Relaxed surfaces of Rh3Bi14 (Fddd)

Miller indices refer to the conventional cell with roughly a = 6.9 Å, b = 17.8 Å, c = 32.1 Å. A slab's termination, or an adsorbate's site, needn't be the most stable one. Unless it was free, the lattice is the bulk crystal's, which may come from another functional.

A (111) slab with C added as an adsorbate (56 Bi, 1 C and 12 Rh atoms), relaxed in r2SCAN with the first 52 atoms held:
69
Lattice="9.4327 0 0 1.2972 16.3213 0 0 0 27.6313" pbc="T T F"
Bi 9.221 3.944 6.012
Bi 8.406 6.949 6.721
Bi 1.409 0.667 7.342
Bi 7.509 0.684 7.377
Bi 4.428 2.195 7.393
Bi 5.777 15.265 7.73
Bi 10.492 14.214 7.939
Bi 1.916 4.318 8.099
Bi 6.951 4.329 8.103
Bi 5.841 8.926 8.281
Bi 7.442 12.424 8.271
Bi 4.117 12.469 8.286
Rh 9.188 2.645 8.599
Bi 1.023 11.045 8.853
Bi 0.86 7.292 8.992
Rh 7.487 6.867 9.382
Rh 3.419 15.028 9.382
Rh 8.135 15.028 9.382
Bi 4.706 6.451 9.943
Rh 5.777 11.109 10.178
Bi 4.637 2.988 10.371
Bi 1.472 1.276 10.462
Bi 7.577 1.29 10.49
Bi 9.039 4.748 10.517
Bi 3.501 9.447 10.47
Bi 8.053 9.465 10.557
Bi 5.798 15.851 10.824
Bi 10.514 14.833 11.031
Bi 4.158 13.081 11.41
Bi 7.486 13.084 11.379
Bi 1.217 11.472 11.962
Bi 6.849 6.912 12.211
Bi 2.515 5.12 12.347
Rh 4.068 7.514 12.566
Bi 5.62 9.908 12.784
Bi 1.287 8.116 12.92
Bi 6.918 3.556 13.169
Bi 3.978 1.947 13.721
Bi 0.65 1.944 13.752
Bi 7.054 0.195 14.1
Bi 3.635 15.498 14.307
Bi 9.515 5.563 14.574
Bi 8.529 10.28 14.614
Bi 9.991 13.738 14.641
Bi 4.634 5.581 14.661
Bi 6.663 13.752 14.669
Bi 3.499 12.04 14.761
Rh 2.358 3.919 14.953
Bi 3.43 8.577 15.188
Rh 0 0 15.749
Rh 4.716 0 15.749
Rh 0.649 8.161 15.749
Bi 7.322 7.654 16.096
Bi 7.114 3.973 16.281
Rh 8.369 12.389 16.559
Bi 4.022 2.567 16.837
Bi 2.329 6.074 16.84
Bi 6.133 10.75 16.823
Bi 0.703 2.592 16.864
Bi 1.179 10.696 17.088
Bi 7.072 0.823 17.18
Bi 3.657 16.068 17.391
Bi 3.677 12.843 17.732
Bi 10.062 14.359 17.74
Bi 6.723 14.358 17.798
Bi 9.713 8.09 18.584
Rh 7.071 8.803 18.575
Bi 8.372 11.173 19.186
C 6.028 8.166 19.663

A (111) slab with C added as an adsorbate (56 Bi, 1 C and 12 Rh atoms), relaxed in r2SCAN with the first 52 atoms held:
69
Lattice="9.4327 0 0 1.2972 16.3213 0 0 0 27.6313" pbc="T T F"
Bi 9.221 3.944 6.012
Bi 8.406 6.949 6.721
Bi 1.409 0.667 7.342
Bi 7.509 0.684 7.377
Bi 4.428 2.195 7.393
Bi 5.777 15.265 7.73
Bi 10.492 14.214 7.939
Bi 1.916 4.318 8.099
Bi 6.951 4.329 8.103
Bi 5.841 8.926 8.281
Bi 7.442 12.424 8.271
Bi 4.117 12.469 8.286
Rh 9.188 2.645 8.599
Bi 1.023 11.045 8.853
Bi 0.86 7.292 8.992
Rh 7.487 6.867 9.382
Rh 3.419 15.028 9.382
Rh 8.135 15.028 9.382
Bi 4.706 6.451 9.943
Rh 5.777 11.109 10.178
Bi 4.637 2.988 10.371
Bi 1.472 1.276 10.462
Bi 7.577 1.29 10.49
Bi 9.039 4.748 10.517
Bi 3.501 9.447 10.47
Bi 8.053 9.465 10.557
Bi 5.798 15.851 10.824
Bi 10.514 14.833 11.031
Bi 4.158 13.081 11.41
Bi 7.486 13.084 11.379
Bi 1.217 11.472 11.962
Bi 6.849 6.912 12.211
Bi 2.515 5.12 12.347
Rh 4.068 7.514 12.566
Bi 5.62 9.908 12.784
Bi 1.287 8.116 12.92
Bi 6.918 3.556 13.169
Bi 3.978 1.947 13.721
Bi 0.65 1.944 13.752
Bi 7.054 0.195 14.1
Bi 3.635 15.498 14.307
Bi 9.515 5.563 14.574
Bi 8.529 10.28 14.614
Bi 9.991 13.738 14.641
Bi 4.634 5.581 14.661
Bi 6.663 13.752 14.669
Bi 3.499 12.04 14.761
Rh 2.358 3.919 14.953
Bi 3.43 8.577 15.188
Rh 0 0 15.749
Rh 4.716 0 15.749
Rh 0.649 8.161 15.749
Bi 7.126 3.996 16.282
Bi 7.311 7.732 16.29
Rh 8.36 12.449 16.572
Bi 4.017 2.552 16.84
Bi 2.404 6.06 16.799
Bi 0.709 2.588 16.869
Bi 6.157 10.765 16.903
Bi 7.081 0.835 17.182
Bi 0.973 10.596 17.205
Bi 3.641 16.053 17.394
Bi 3.581 12.755 17.735
Bi 10.066 14.36 17.749
Bi 6.689 14.443 17.768
Bi 9.509 7.49 18.566
Rh 7.237 9.04 18.654
C 8.984 9.651 19.017
Bi 8.001 11.65 19.373

A (111) slab (56 Bi and 12 Rh atoms), relaxed in r2SCAN with the first 52 atoms held:
68
Lattice="9.4327 0 0 1.2972 16.3213 0 0 0 27.6313" pbc="T T F"
Bi 9.221 3.944 6.012
Bi 8.406 6.949 6.721
Bi 1.409 0.667 7.342
Bi 7.509 0.684 7.377
Bi 4.428 2.195 7.393
Bi 5.777 15.265 7.73
Bi 10.492 14.214 7.939
Bi 1.916 4.318 8.099
Bi 6.951 4.329 8.103
Bi 5.841 8.926 8.281
Bi 7.442 12.424 8.271
Bi 4.117 12.469 8.286
Rh 9.188 2.645 8.599
Bi 1.023 11.045 8.853
Bi 0.86 7.292 8.992
Rh 7.487 6.867 9.382
Rh 3.419 15.028 9.382
Rh 8.135 15.028 9.382
Bi 4.706 6.451 9.943
Rh 5.777 11.109 10.178
Bi 4.637 2.988 10.371
Bi 1.472 1.276 10.462
Bi 7.577 1.29 10.49
Bi 9.039 4.748 10.517
Bi 3.501 9.447 10.47
Bi 8.053 9.465 10.557
Bi 5.798 15.851 10.824
Bi 10.514 14.833 11.031
Bi 4.158 13.081 11.41
Bi 7.486 13.084 11.379
Bi 1.217 11.472 11.962
Bi 6.849 6.912 12.211
Bi 2.515 5.12 12.347
Rh 4.068 7.514 12.566
Bi 5.62 9.908 12.784
Bi 1.287 8.116 12.92
Bi 6.918 3.556 13.169
Bi 3.978 1.947 13.721
Bi 0.65 1.944 13.752
Bi 7.054 0.195 14.1
Bi 3.635 15.498 14.307
Bi 9.515 5.563 14.574
Bi 8.529 10.28 14.614
Bi 9.991 13.738 14.641
Bi 4.634 5.581 14.661
Bi 6.663 13.752 14.669
Bi 3.499 12.04 14.761
Rh 2.358 3.919 14.953
Bi 3.43 8.577 15.188
Rh 0 0 15.749
Rh 4.716 0 15.749
Rh 0.649 8.161 15.749
Bi 7.124 3.983 16.29
Bi 7.347 7.623 16.262
Rh 8.356 12.416 16.541
Bi 4.02 2.563 16.834
Bi 2.317 6.086 16.834
Bi 0.695 2.596 16.861
Bi 6.151 10.74 16.858
Bi 1.12 10.678 17.106
Bi 7.072 0.811 17.184
Bi 3.654 16.062 17.391
Bi 3.651 12.826 17.734
Bi 10.054 14.342 17.746
Bi 6.708 14.362 17.798
Bi 9.477 8.047 18.545
Rh 6.986 8.89 18.582
Bi 8.241 11.189 19.15
